Relaxed structures from a DFT study of interstitial H in amorphous In-Ga-Zn oxide (In:Ga:Zn = 2:1:2)

They can include metastable forms and reference structures, such as a clean host or a free molecule. Learned potentials proposed many of the starting structures, and made any amorphous part.

A periodic cell (Ga14HIn28O91Zn28, charge +1), relaxed in HSE06:
162
Lattice="12.712 0 0 0 12.712 0 0 0 12.712" pbc="T T T"
In 6.519 3.405 0.026
Ga 1.75 4.308 0.031
O 12.13 8.331 0.036
O 2.325 2.542 0.098
O 7.831 7.453 0.325
In 0.495 11.87 0.331
In 8.913 5.668 0.362
O 7.878 1.937 0.571
O 10.231 0.448 0.713
O 9.948 3.544 0.746
O 0.361 5.55 0.728
O 7.373 11.749 0.732
Zn 11.809 3.849 0.789
Zn 3.667 6.295 0.801
In 1.4 8.8 0.872
O 9.657 9.78 0.92
O 5.153 2.129 1.083
Zn 6.117 8.355 1.178
O 5.38 6.557 1.485
Zn 3.743 11.171 1.455
O 10.369 6.639 1.614
Zn 6.483 0.62 1.652
O 7.383 4.553 1.726
O 2.731 4.769 1.654
Ga 10.646 8.467 1.679
O 1.8 10.768 1.736
O 0.119 0.605 1.758
O 4.479 9.448 1.961
Zn 3.772 3.162 2.109
Zn 8.264 10.509 2.059
In 8.713 2.985 2.394
O 1.771 7.487 2.486
In 11.003 0.148 2.606
O 12.62 3.469 2.553
O 12.128 9.202 2.642
Ga 0.956 1.937 2.732
O 4.97 12.148 2.671
In 1.059 5.331 2.835
Ga 6.14 5.565 2.793
O 6.954 9.321 2.789
O 2.721 1.781 2.899
O 9.48 11.572 3.179
O 7.249 1.648 3.303
O 5.12 4.04 3.41
In 3.506 8.35 3.436
Ga 5.693 10.582 3.456
Zn 10.438 6.312 3.603
O 9.794 8.442 3.619
Zn 1.324 10.778 3.606
O 9.969 1.598 3.706
O 9.669 4.416 3.701
Ga 0.292 8.064 3.798
Zn 3.671 0.41 3.911
O 12.373 6.378 3.946
O 7.227 6.32 4.136
O 4.56 6.759 4.139
Zn 7.947 8.232 4.096
O 12.212 11.656 4.09
Ga 5.963 2.591 4.288
In 10.696 10.176 4.414
In 8.405 0.189 4.549
O 0.242 1.729 4.495
O 2.058 4.533 4.481
In 11.095 3.125 4.595
O 1.714 9.027 4.557
O 4.487 9.804 4.609
O 6.9 11.424 4.639
Zn 3.826 5.035 4.693
O 2.217 12.101 4.747
O 4.825 1.431 5.075
Ga 0.585 0.064 5.192
In 8.348 4.979 5.412
Zn 1.42 3.247 5.619
O 6.831 3.517 5.592
O 11.992 8.763 5.634
O 10.059 6.269 5.774
In 5.824 7.061 5.804
O 9.577 11.318 5.815
O 7.328 8.62 5.977
O 12.242 3.646 6.221
O 9.564 3.467 6.291
Zn 1.14 8.717 6.432
O 7.699 0.676 6.483
O 4.558 5.319 6.477
In 4.008 10.116 6.527
In 7.493 10.708 6.498
Zn 5.728 0.617 6.567
Ga 10.895 7.672 6.638
O 12.609 12.63 6.871
O 1.752 2.149 7.137
O 7.29 5.912 7.077
O 4.599 8.18 7.086
Zn 10.597 12.204 7.134
O 5.422 11.452 7.245
O 2.11 10.197 7.331
Zn 8.652 2.126 7.41
In 5.85 3.934 7.38
In 10.768 4.759 7.396
O 1.709 7.427 7.743
Zn 8.038 7.651 7.66
O 9.724 8.622 7.67
In 12.439 2.132 7.802
O 10.434 1.325 7.971
O 4.892 2.024 7.962
In 3.734 6.527 8.04
O 11.633 6.613 7.991
Ga 3.088 1.681 8.285
O 8.121 10.66 8.407
In 1.068 11.806 8.399
O 2.955 12.597 8.608
O 7.373 3.02 8.678
O 2.581 4.97 8.811
In 0.696 5.806 8.773
O 12.226 3.978 8.899
H 12.536 9.592 8.884
O 10.876 11.339 8.855
Zn 2.376 9.001 8.995
O 9.641 5.024 9.145
Ga 9.74 9.891 9.117
Zn 4.667 11.684 9.082
O 5.455 5.087 9.17
O 0.519 9.955 9.448
O 0.132 0.821 9.49
Zn 6.171 1.761 9.621
In 7.596 5.088 9.589
Zn 10.245 6.903 9.736
O 8.073 7.26 9.659
O 3.561 7.617 9.837
In 10.755 0.454 9.928
Zn 7.75 11.823 9.859
O 2.818 2.325 10.014
O 3.661 10.264 9.995
In 3.917 4.114 10.199
O 10.875 8.744 10.174
O 6.011 12.565 10.204
Zn 10.959 4.087 10.484
O 0.495 6.665 10.678
O 8.682 10.234 10.829
O 8.952 0.246 10.952
In 1.022 1.948 11.047
O 10.638 2.265 11.026
O 5.266 2.689 11.139
Zn 2.333 6.833 11.077
Zn 4.318 8.782 11.196
Ga 12.165 9.623 11.21
Zn 2.716 11.285 11.245
In 7.78 8.467 11.323
O 10.574 5.826 11.543
O 7.672 4.684 11.618
O 1.777 0.156 11.772
O 0.175 3.636 11.812
O 3.111 5.167 11.785
O 11.566 11.316 11.799
O 1.207 10.106 11.938
O 5.962 9.346 11.966
Zn 6.03 11.337 12.104
In 3.898 1.372 12.223
Ga 12.124 6.55 12.191
Ga 9.516 1.835 12.41
In 9.474 11.46 12.412
O 4.226 12.023 12.455
O 3.018 7.906 12.581

A periodic cell (Ga14HIn28O91Zn28, charge +1), relaxed in r2SCAN:
162
Lattice="12.712 0 0 0 12.712 0 0 0 12.712" pbc="T T T"
In 6.481 3.442 0.021
Ga 1.728 4.35 0.028
O 2.267 2.575 0.138
O 7.84 7.535 0.344
In 0.445 11.897 0.34
In 8.877 5.708 0.372
O 7.872 1.974 0.559
O 0.343 5.615 0.722
O 10.235 0.547 0.756
O 9.938 3.627 0.759
Zn 11.8 3.932 0.82
Zn 3.604 6.368 0.837
O 7.355 11.757 0.762
In 1.269 8.83 0.933
O 5.127 2.129 1.071
O 9.818 9.97 1.068
Zn 6.123 8.392 1.203
O 5.365 6.587 1.433
Zn 3.728 11.192 1.441
O 2.73 4.788 1.65
O 10.372 6.674 1.596
Ga 10.711 8.497 1.603
Zn 6.432 0.623 1.653
O 7.35 4.591 1.73
O 0.103 0.628 1.775
O 1.819 10.81 1.775
O 4.528 9.492 1.976
Zn 3.76 3.176 2.085
Zn 8.285 10.514 2.109
In 8.674 3.006 2.412
O 1.833 7.445 2.498
O 12.283 9.11 2.5
O 12.604 3.495 2.569
In 11.003 0.159 2.661
Ga 0.966 1.962 2.726
O 4.967 12.165 2.677
In 1.074 5.352 2.845
Ga 6.088 5.623 2.802
O 6.988 9.32 2.817
O 2.732 1.791 2.906
O 7.208 1.651 3.297
O 9.451 11.615 3.252
O 5.101 4.045 3.397
In 3.538 8.351 3.428
Ga 5.696 10.588 3.462
Zn 10.445 6.319 3.566
O 9.861 8.466 3.626
Zn 1.376 10.776 3.636
O 9.944 1.624 3.732
O 9.671 4.429 3.671
Ga 0.326 8.061 3.826
Zn 3.675 0.411 3.909
O 12.372 6.377 3.962
O 7.257 6.337 4.125
O 4.616 6.721 4.083
Zn 8.004 8.235 4.107
O 12.223 11.62 4.119
Ga 5.919 2.596 4.282
O 0.243 1.727 4.482
O 2.063 4.52 4.484
In 10.658 10.201 4.495
In 8.361 0.235 4.579
In 11.13 3.153 4.573
O 1.767 9.031 4.56
O 4.54 9.766 4.641
Zn 3.825 5.027 4.691
O 6.875 11.447 4.665
O 2.25 12.103 4.778
O 4.803 1.433 5.106
Ga 0.616 0.073 5.2
In 8.346 4.948 5.39
O 6.82 3.485 5.594
O 12.062 8.737 5.552
Zn 1.456 3.262 5.658
O 10.106 6.189 5.71
In 5.843 7.057 5.798
O 9.558 11.34 5.897
O 7.34 8.638 5.967
O 12.263 3.658 6.231
O 9.553 3.422 6.277
O 4.564 5.316 6.458
Ga 11.01 7.563 6.511
Zn 1.164 8.719 6.45
In 7.47 10.729 6.544
Zn 5.696 0.609 6.6
O 7.677 0.632 6.562
In 4.004 10.101 6.558
O 12.624 12.704 6.872
O 7.33 5.896 7.072
O 4.642 8.165 7.106
Zn 10.618 12.377 7.059
O 1.779 2.176 7.161
O 2.108 10.172 7.332
O 5.448 11.436 7.295
Zn 8.646 2.116 7.446
In 5.801 3.884 7.374
In 10.751 4.71 7.409
O 9.786 8.618 7.353
Zn 8.085 7.655 7.585
O 1.709 7.357 7.68
In 12.463 2.122 7.82
O 10.422 1.366 8.028
O 4.876 1.968 8.002
O 11.588 6.609 8.006
In 3.732 6.53 8.052
Ga 3.06 1.619 8.331
O 8.208 10.474 8.475
In 0.941 11.686 8.457
O 2.888 12.541 8.627
O 7.348 2.99 8.682
In 0.696 5.784 8.736
Ga 9.995 9.871 8.665
O 11.003 11.38 8.702
O 2.586 4.927 8.79
O 12.226 3.966 8.922
O 5.436 5.095 9.147
Zn 2.237 8.994 9.063
Zn 4.618 11.673 9.117
O 9.635 4.997 9.157
O 0.121 0.829 9.52
In 7.58 5.057 9.536
O 0.555 9.912 9.478
Zn 6.191 1.697 9.642
O 8.069 7.253 9.563
Zn 10.216 6.904 9.736
O 3.493 7.633 9.846
Zn 7.792 11.716 9.828
In 10.783 0.392 9.99
O 3.64 10.267 10.029
O 2.814 2.287 10.072
O 10.63 8.877 10.148
In 3.907 4.105 10.203
O 6.057 12.489 10.194
Zn 10.97 4.095 10.503
O 0.442 6.667 10.633
O 8.924 0.148 10.886
H 9.463 9.647 10.871
O 10.597 2.27 11.024
Ga 12.203 9.721 11.014
In 0.97 1.971 11.077
O 5.272 2.675 11.122
Zn 2.266 6.849 11.086
O 8.598 10.099 11.138
In 7.509 8.306 11.23
Zn 2.642 11.3 11.218
Zn 4.181 8.818 11.257
O 10.528 5.862 11.516
O 7.614 4.764 11.605
O 11.509 11.427 11.656
O 1.777 0.19 11.812
O 0.12 3.687 11.817
O 3.09 5.197 11.776
O 5.868 9.352 11.975
O 1.148 10.174 12.015
Zn 6.018 11.36 12.096
In 3.834 1.376 12.203
Ga 12.09 6.585 12.156
O 4.219 12.028 12.445
Ga 9.545 1.963 12.47
In 9.432 11.572 12.507
O 2.909 7.941 12.602
O 12.028 8.386 12.611

A periodic cell (Ga14HIn28O91Zn28, charge +1), relaxed in HSE06:
162
Lattice="12.712 0 0 0 12.712 0 0 0 12.712" pbc="T T T"
In 6.5 3.424 0.026
Ga 1.736 4.338 0.021
O 2.313 2.575 0.101
O 7.812 7.501 0.324
In 0.451 11.895 0.34
In 8.881 5.707 0.367
O 7.887 1.976 0.572
O 0.346 5.602 0.703
O 10.238 0.537 0.755
O 9.946 3.622 0.775
Zn 11.812 3.921 0.811
Zn 3.592 6.371 0.846
O 7.362 11.763 0.755
In 1.275 8.825 0.926
O 5.144 2.138 1.085
O 9.813 9.966 1.06
Zn 6.112 8.38 1.213
O 5.345 6.584 1.472
Zn 3.732 11.182 1.454
O 2.719 4.779 1.643
O 10.341 6.689 1.597
Ga 10.724 8.5 1.579
Zn 6.44 0.618 1.672
O 7.352 4.583 1.727
O 0.094 0.597 1.793
O 1.814 10.801 1.761
O 4.517 9.479 1.995
Zn 3.758 3.177 2.099
Zn 8.285 10.519 2.102
In 8.673 3.012 2.415
O 12.628 3.491 2.549
O 1.842 7.443 2.486
O 12.286 9.102 2.485
In 10.987 0.158 2.661
Ga 0.948 1.948 2.729
O 4.969 12.155 2.687
In 1.076 5.344 2.837
Ga 6.097 5.605 2.804
O 6.982 9.331 2.816
O 2.714 1.793 2.896
O 7.218 1.662 3.31
O 9.444 11.623 3.259
O 5.102 4.049 3.411
In 3.529 8.351 3.443
Ga 5.689 10.582 3.475
Zn 10.444 6.317 3.559
O 9.853 8.483 3.638
Zn 1.353 10.776 3.621
O 9.939 1.619 3.732
O 9.661 4.417 3.683
Ga 0.318 8.058 3.812
Zn 3.664 0.42 3.91
O 12.374 6.375 3.93
O 7.248 6.33 4.125
O 4.599 6.742 4.125
Zn 7.993 8.237 4.106
O 12.195 11.616 4.12
Ga 5.928 2.603 4.294
O 0.213 1.726 4.479
O 2.059 4.535 4.485
O 1.749 9.026 4.542
In 10.644 10.203 4.498
In 8.352 0.227 4.577
In 11.088 3.138 4.6
O 4.512 9.784 4.646
Zn 3.821 5.041 4.71
O 6.879 11.438 4.676
O 2.213 12.121 4.743
O 4.816 1.426 5.094
Ga 0.587 0.07 5.19
In 8.341 4.959 5.396
O 12.054 8.73 5.55
Zn 1.417 3.264 5.633
O 6.813 3.506 5.602
O 10.104 6.187 5.708
In 5.845 7.043 5.809
O 9.558 11.328 5.904
O 7.329 8.635 5.971
O 12.236 3.642 6.228
O 9.545 3.443 6.286
Zn 1.167 8.732 6.438
O 7.69 0.647 6.543
O 4.559 5.314 6.486
Ga 11 7.563 6.508
In 7.477 10.713 6.54
Zn 5.707 0.603 6.59
In 4.038 10.075 6.575
O 12.634 12.694 6.874
O 7.32 5.905 7.057
O 4.658 8.153 7.117
Zn 10.626 12.367 7.07
O 1.768 2.197 7.156
O 2.138 10.173 7.32
O 5.458 11.426 7.292
Zn 8.649 2.124 7.447
In 5.814 3.899 7.387
In 10.75 4.718 7.409
O 9.785 8.595 7.385
Zn 8.068 7.656 7.603
O 1.704 7.359 7.667
In 12.467 2.131 7.827
O 10.438 1.374 8.02
O 4.884 1.983 7.984
In 3.711 6.542 8.045
O 11.596 6.599 7.988
Ga 3.068 1.642 8.302
In 0.982 11.71 8.436
O 8.194 10.459 8.467
O 2.901 12.566 8.601
O 7.352 2.998 8.687
In 0.694 5.795 8.732
Ga 9.982 9.87 8.675
O 10.963 11.389 8.722
O 2.586 4.962 8.822
O 12.223 3.98 8.906
O 9.627 5.009 9.147
Zn 2.235 9.015 9.054
Zn 4.622 11.686 9.113
O 5.455 5.072 9.17
O 0.123 0.843 9.519
O 0.569 9.969 9.474
Zn 6.175 1.71 9.642
In 7.588 5.044 9.564
O 8.056 7.242 9.586
Zn 10.214 6.907 9.737
O 3.485 7.651 9.828
Zn 7.8 11.714 9.819
In 10.787 0.412 9.982
O 2.825 2.308 10.034
O 3.64 10.288 10.032
O 10.648 8.884 10.148
In 3.912 4.109 10.209
O 6.067 12.491 10.186
Zn 10.966 4.09 10.489
O 0.456 6.664 10.623
O 8.949 0.118 10.876
H 9.473 9.636 10.877
O 10.562 2.275 11.018
Ga 12.21 9.746 11.004
In 1.02 1.964 11.059
O 5.269 2.672 11.14
Zn 2.287 6.832 11.074
O 8.609 10.081 11.136
In 7.508 8.31 11.236
Zn 4.178 8.822 11.242
Zn 2.638 11.298 11.236
O 10.54 5.858 11.516
O 7.632 4.737 11.619
O 11.522 11.428 11.678
O 1.772 0.189 11.819
O 0.143 3.647 11.819
O 3.098 5.19 11.778
O 5.869 9.345 11.966
O 1.142 10.168 12.018
Ga 12.106 6.582 12.14
Zn 6.018 11.354 12.098
In 3.869 1.375 12.233
Ga 9.56 1.967 12.491
In 9.445 11.567 12.498
O 4.224 12.038 12.459
O 2.905 7.939 12.592
O 12.038 8.375 12.613

A periodic cell (Ga14HIn28O91Zn28, charge +1), relaxed in r2SCAN:
162
Lattice="12.712 0 0 0 12.712 0 0 0 12.712" pbc="T T T"
Ga 1.692 4.341 0.005
O 2.168 2.562 0.086
In 6.451 3.434 0.058
O 7.805 7.564 0.345
O 12.118 8.28 0.263
In 0.456 11.913 0.298
In 8.758 5.713 0.542
O 7.819 1.943 0.576
O 10.164 0.444 0.725
O 9.883 3.591 0.702
O 0.292 5.509 0.738
O 7.349 11.734 0.741
Zn 11.746 3.83 0.785
Zn 3.626 6.325 0.791
In 1.348 8.85 0.898
O 9.754 9.837 0.987
O 5.078 2.135 1.084
Zn 6.087 8.389 1.173
O 5.364 6.56 1.43
Zn 3.722 11.188 1.429
Zn 6.441 0.611 1.645
O 2.703 4.783 1.633
O 0.071 0.659 1.706
O 10.276 6.639 1.72
Ga 10.722 8.463 1.7
O 1.781 10.811 1.729
O 7.307 4.564 1.795
O 4.461 9.465 1.953
Zn 3.749 3.198 2.135
Zn 8.276 10.495 2.062
In 8.685 2.974 2.394
O 1.753 7.476 2.5
In 10.981 0.143 2.602
O 12.571 3.474 2.554
Ga 0.951 1.949 2.693
O 4.956 12.15 2.664
O 2.717 1.763 2.848
In 1.038 5.348 2.839
Ga 6.029 5.622 2.848
O 6.957 9.316 2.785
O 12.136 9.252 2.763
O 9.448 11.581 3.203
O 7.207 1.641 3.299
O 5.071 4.037 3.437
In 3.498 8.339 3.429
Ga 5.696 10.584 3.442
Zn 1.301 10.759 3.6
O 9.953 1.613 3.701
O 9.649 4.418 3.696
Zn 10.412 6.346 3.67
O 9.803 8.444 3.675
Zn 3.664 0.409 3.896
Ga 0.303 8.063 3.87
O 12.361 6.376 3.99
O 7.222 6.338 4.146
O 4.583 6.707 4.077
Zn 7.959 8.249 4.096
O 12.21 11.695 4.078
Ga 5.93 2.588 4.296
In 10.704 10.194 4.417
O 0.275 1.741 4.471
In 11.134 3.146 4.532
O 2.057 4.511 4.457
In 8.388 0.21 4.557
O 1.744 9.034 4.582
O 4.588 9.7 4.625
O 6.877 11.444 4.635
Zn 3.804 5.022 4.746
O 2.231 12.083 4.724
O 4.785 1.433 5.092
Ga 0.609 0.073 5.17
In 8.347 4.956 5.402
Zn 1.447 3.227 5.606
O 6.827 3.494 5.597
O 12.014 8.781 5.662
O 10.064 6.262 5.78
In 5.844 7.079 5.78
O 9.57 11.309 5.845
O 7.38 8.624 5.99
O 12.256 3.645 6.185
O 9.557 3.456 6.325
O 7.688 0.668 6.519
O 4.59 5.355 6.473
Zn 1.135 8.764 6.49
In 4.07 10.114 6.525
In 7.483 10.738 6.503
Zn 5.711 0.654 6.591
Ga 10.916 7.67 6.62
O 12.601 12.649 6.843
O 1.786 2.136 7.108
O 7.332 5.869 7.104
O 4.708 8.194 7.135
Zn 10.597 12.203 7.145
O 2.186 10.21 7.272
O 5.458 11.484 7.255
Zn 8.667 2.101 7.445
In 5.898 3.981 7.408
In 10.788 4.73 7.396
In 12.444 2.069 7.731
O 1.754 7.411 7.714
Zn 7.989 7.661 7.661
O 9.763 8.476 7.809
O 10.426 1.305 8.006
O 4.926 2.069 7.988
O 11.68 6.586 7.953
In 3.786 6.566 8.07
Ga 3.111 1.712 8.292
O 8.081 10.579 8.431
In 1.113 11.793 8.35
O 3.004 12.626 8.575
O 7.426 3.045 8.732
In 0.755 5.787 8.717
O 12.315 3.93 8.829
O 2.635 4.949 8.768
O 10.833 11.312 8.854
Zn 2.312 9.052 9.016
Ga 9.717 9.874 9.144
Zn 4.678 11.707 9.087
O 5.486 5.136 9.2
O 9.802 5.027 9.313
O 0.66 10.064 9.358
O 0.145 0.83 9.453
Zn 10.328 7.019 9.515
Zn 6.201 1.776 9.648
In 7.666 5.089 9.642
O 8.048 7.247 9.634
Zn 7.737 11.814 9.846
O 3.51 7.658 9.855
In 10.792 0.375 9.985
O 2.814 2.337 10.038
O 3.693 10.295 10
In 3.936 4.135 10.204
O 6.017 12.59 10.213
O 10.855 8.801 10.287
Zn 11.088 3.899 10.365
O 0.433 6.608 10.664
Ga 12.252 9.914 10.807
O 8.63 10.232 10.851
O 8.9 0.269 10.959
In 0.961 1.981 11.008
O 10.674 2.193 11.072
O 5.252 2.702 11.147
Zn 2.269 6.877 11.067
Zn 4.256 8.824 11.221
Zn 2.656 11.297 11.18
In 7.649 8.463 11.263
O 11.544 11.51 11.611
O 1.783 0.188 11.749
O 0.054 3.718 11.718
O 7.64 4.741 11.688
O 10.371 6.433 11.674
O 3.054 5.201 11.765
H 10.171 7.38 11.812
O 1.104 10.145 11.941
O 5.899 9.384 11.98
Zn 6.008 11.386 12.087
In 3.802 1.389 12.209
Ga 12.18 6.62 12.228
Ga 9.435 1.796 12.376
In 9.449 11.442 12.409
O 4.196 12.035 12.441
O 2.952 7.934 12.582

A periodic cell (Ga14HIn28O91Zn28, charge +1), relaxed in HSE06:
162
Lattice="12.712 0 0 0 12.712 0 0 0 12.712" pbc="T T T"
O 2.223 2.562 0.046
In 6.47 3.418 0.065
O 7.777 7.555 0.331
O 12.14 8.247 0.326
In 0.46 11.913 0.292
In 8.742 5.727 0.548
O 7.828 1.939 0.584
O 10.166 0.422 0.727
O 9.89 3.566 0.719
O 0.288 5.481 0.717
O 7.352 11.736 0.737
Zn 11.755 3.801 0.773
Zn 3.623 6.321 0.787
In 1.371 8.844 0.872
O 9.758 9.839 0.988
O 5.097 2.147 1.104
Zn 6.069 8.385 1.182
Zn 3.726 11.173 1.441
O 5.351 6.554 1.46
O 2.69 4.778 1.623
O 0.064 0.627 1.722
Zn 6.456 0.607 1.662
O 10.232 6.652 1.729
Ga 10.72 8.464 1.71
O 1.768 10.795 1.709
O 7.312 4.56 1.794
O 4.436 9.44 1.954
Zn 3.743 3.204 2.147
Zn 8.277 10.502 2.056
In 8.688 2.979 2.396
O 12.586 3.466 2.538
O 1.753 7.485 2.488
In 10.965 0.136 2.603
Ga 0.934 1.935 2.695
O 4.957 12.138 2.673
O 2.7 1.767 2.839
In 1.032 5.339 2.822
O 6.944 9.335 2.787
O 12.102 9.264 2.796
Ga 6.034 5.61 2.854
O 9.44 11.585 3.218
O 7.221 1.652 3.312
O 5.072 4.041 3.449
In 3.491 8.34 3.442
Ga 5.696 10.591 3.465
Zn 1.271 10.759 3.581
O 9.951 1.608 3.7
O 9.641 4.405 3.712
Zn 10.406 6.346 3.673
O 9.783 8.449 3.692
Ga 0.303 8.059 3.842
Zn 3.653 0.418 3.894
O 12.36 6.38 3.954
O 4.572 6.726 4.109
Zn 7.937 8.253 4.1
O 12.18 11.699 4.08
O 7.213 6.331 4.15
Ga 5.939 2.595 4.305
In 10.696 10.185 4.422
O 0.25 1.746 4.466
O 2.047 4.532 4.452
In 8.388 0.204 4.561
In 11.1 3.132 4.554
O 1.726 9.029 4.565
O 4.553 9.73 4.619
O 6.883 11.442 4.656
O 2.193 12.101 4.684
Zn 3.797 5.035 4.756
O 4.802 1.422 5.079
Ga 0.581 0.077 5.152
In 8.344 4.96 5.409
Zn 1.409 3.24 5.583
O 6.819 3.512 5.604
O 11.998 8.778 5.678
O 10.061 6.257 5.791
In 5.846 7.053 5.792
O 9.58 11.296 5.855
O 7.36 8.624 6
O 12.229 3.63 6.185
O 9.551 3.472 6.338
O 7.707 0.681 6.505
O 4.576 5.345 6.498
Zn 1.136 8.777 6.473
In 4.11 10.089 6.538
In 7.504 10.726 6.505
Zn 5.73 0.641 6.577
Ga 10.909 7.666 6.63
O 12.615 12.654 6.839
O 1.781 2.163 7.098
O 7.312 5.879 7.082
O 4.713 8.174 7.13
O 2.218 10.211 7.249
Zn 10.611 12.192 7.16
O 5.476 11.469 7.254
In 5.909 3.992 7.419
In 10.783 4.735 7.402
Zn 8.676 2.106 7.455
In 12.453 2.077 7.737
O 1.739 7.413 7.702
Zn 7.97 7.658 7.679
O 9.757 8.446 7.841
O 10.444 1.306 8.008
O 4.942 2.079 7.969
O 11.679 6.577 7.951
In 3.753 6.574 8.053
Ga 3.126 1.736 8.252
In 1.159 11.821 8.304
O 8.091 10.57 8.428
O 3.025 12.651 8.534
O 7.432 3.052 8.741
In 0.745 5.801 8.723
O 12.311 3.943 8.814
O 2.627 4.991 8.812
O 10.821 11.316 8.878
Zn 2.318 9.075 8.996
Zn 4.686 11.722 9.081
O 5.504 5.106 9.22
Ga 9.717 9.868 9.155
O 9.796 5.034 9.314
O 0.691 10.131 9.338
O 0.154 0.844 9.448
Zn 10.328 7.026 9.52
Zn 6.186 1.787 9.649
In 7.672 5.075 9.673
O 8.016 7.231 9.651
O 3.502 7.676 9.828
Zn 7.754 11.809 9.845
In 10.805 0.389 9.988
O 2.83 2.359 9.987
O 3.693 10.317 9.997
In 3.943 4.135 10.209
O 6.035 12.588 10.205
O 10.893 8.82 10.279
Zn 11.095 3.884 10.353
O 0.443 6.595 10.671
Ga 12.259 9.975 10.755
O 8.634 10.203 10.853
O 8.925 0.237 10.961
In 1.023 1.972 10.982
Zn 2.294 6.852 11.043
O 10.629 2.2 11.06
O 5.249 2.695 11.168
Zn 4.251 8.83 11.198
Zn 2.646 11.296 11.187
In 7.632 8.456 11.262
O 11.555 11.535 11.609
O 0.076 3.664 11.717
O 7.644 4.734 11.71
O 10.38 6.459 11.681
O 1.782 0.186 11.756
O 3.065 5.189 11.766
H 10.187 7.4 11.828
O 1.084 10.143 11.929
O 5.894 9.379 11.964
Zn 6.008 11.379 12.088
Ga 12.191 6.624 12.23
In 3.841 1.383 12.251
Ga 9.444 1.784 12.395
In 9.462 11.427 12.397
O 4.2 12.041 12.455
O 2.953 7.925 12.56
Ga 1.698 4.326 12.707

A periodic cell (Ga14HIn28O91Zn28, charge -1), relaxed in r2SCAN:
162
Lattice="12.712 0 0 0 12.712 0 0 0 12.712" pbc="T T T"
Ga 1.873 4.302 0.007
In 8.982 5.603 0.321
O 7.829 7.348 0.348
In 0.454 11.888 0.263
O 7.976 1.88 0.62
O 0.375 5.536 0.687
O 10.323 0.377 0.792
O 10.019 3.547 0.759
Zn 11.892 3.806 0.815
Zn 3.536 6.419 0.926
In 1.322 8.773 0.901
O 9.73 9.754 1.002
O 7.431 11.68 1.039
O 5.247 2.059 1.116
Zn 6.172 8.258 1.292
Ga 10.834 8.395 1.407
Zn 3.743 11.14 1.447
O 7.396 4.518 1.644
O 10.376 6.632 1.608
O 0.17 0.617 1.689
Zn 6.528 0.565 1.741
O 2.712 4.625 1.652
O 1.825 10.765 1.715
O 5.18 6.668 1.906
Zn 3.892 3.172 2.065
O 4.55 9.504 2.094
O 2.065 7.287 2.289
Zn 8.366 10.356 2.264
In 8.769 2.974 2.421
O 12.295 8.967 2.466
O 12.627 3.452 2.648
In 11.141 0.127 2.73
O 2.724 1.772 2.666
O 4.982 12.135 2.666
Ga 0.952 1.889 2.82
In 1.098 5.34 2.835
Ga 6.286 5.516 2.784
O 6.97 9.217 2.916
O 7.248 1.675 3.325
O 9.577 11.536 3.26
O 5.142 4.104 3.429
In 3.554 8.276 3.421
Ga 5.689 10.557 3.49
Zn 10.348 6.343 3.594
Zn 1.343 10.674 3.56
Zn 3.718 0.502 3.705
O 9.967 1.591 3.697
O 9.708 4.401 3.702
O 12.335 6.325 3.906
O 9.712 8.381 3.911
Ga 0.146 8.042 3.976
O 7.379 6.227 4.071
O 12.259 11.421 4.08
Ga 5.942 2.617 4.278
Zn 7.815 8.123 4.325
O 0.04 1.39 4.356
O 2.188 4.625 4.442
O 1.723 8.924 4.431
In 8.432 0.208 4.509
In 11.22 3.113 4.559
In 10.606 10.13 4.585
O 6.968 11.411 4.598
O 2.316 12.165 4.622
Zn 3.974 5.195 4.799
O 4.432 7.049 4.78
O 4.468 9.919 4.785
O 4.799 1.418 5.005
Ga 0.553 12.502 5.3
In 8.327 4.926 5.458
O 6.826 3.457 5.616
O 12.019 8.678 5.597
O 10.084 6.158 5.8
Zn 1.732 3.704 5.942
O 9.56 11.362 5.926
O 12.361 3.725 6.2
In 5.014 8.407 6.243
O 7.109 8.75 6.185
O 9.63 3.361 6.251
In 3.335 11.162 6.257
O 7.754 0.624 6.497
Zn 5.791 0.668 6.504
Zn 1.422 8.778 6.479
O 1.139 10.794 6.494
Ga 10.903 7.601 6.584
In 7.472 10.878 6.601
O 4.01 4.693 6.66
O 12.39 0.259 6.827
O 1.802 2.24 7.087
O 5.398 11.512 7.106
Zn 10.469 12.472 7.133
O 3.344 9.297 7.199
O 7.444 5.656 7.313
Zn 8.663 2.136 7.444
In 5.789 3.899 7.374
In 10.757 4.715 7.387
O 9.636 8.629 7.41
O 1.758 7.099 7.471
H 5.257 7.233 7.635
Zn 7.919 7.541 7.586
O 4.95 1.9 7.831
In 12.484 2.167 7.777
Ga 3.148 1.515 8.064
In 3.706 6.21 8.123
O 11.524 6.655 8.071
O 2.883 12.372 8.057
O 10.372 1.405 8.185
In 0.63 11.644 8.336
O 8.267 10.719 8.536
O 7.369 2.983 8.637
In 0.643 5.822 8.736
O 11.073 11.35 8.692
Ga 9.921 9.881 8.758
O 12.223 3.963 8.921
Zn 4.682 11.613 8.949
Zn 2.516 9.077 8.98
O 2.45 4.924 9.222
O 5.353 4.934 9.242
O 9.657 4.94 9.163
O 0.735 9.835 9.374
O 0.195 0.785 9.495
Zn 6.198 1.709 9.488
In 7.578 5.042 9.49
O 8.104 7.268 9.625
Zn 10.2 6.894 9.724
O 3.578 7.612 9.741
O 2.988 2.033 9.806
In 10.846 0.383 10.045
O 3.774 10.299 10.03
Zn 7.706 11.861 9.977
O 5.955 12.609 10.009
O 10.652 8.874 10.158
In 3.878 3.904 10.414
Zn 10.86 4.008 10.439
O 0.496 6.749 10.613
Ga 12.268 9.662 10.896
O 9.006 0.234 11.029
In 1.247 1.887 10.964
Zn 2.365 6.79 10.99
O 10.761 2.234 11.121
O 5.424 2.55 11.113
Zn 4.271 8.728 11.198
In 7.729 8.391 11.326
O 7.999 10.426 11.321
Zn 2.743 11.19 11.287
O 7.746 4.631 11.547
O 10.603 5.804 11.489
O 11.539 11.371 11.583
O 1.972 0.142 11.886
O 3.239 5.319 11.89
O 0.355 3.448 11.973
O 1.144 10.146 11.962
Ga 12.177 6.505 12.111
In 4.149 1.15 12.187
O 5.856 9.027 12.156
O 2.849 2.742 12.271
Zn 6.246 10.965 12.369
Ga 9.617 1.776 12.474
O 2.944 7.986 12.511
In 9.443 11.437 12.522
O 4.441 11.818 12.46
O 12.076 8.315 12.584
In 6.619 3.313 12.675
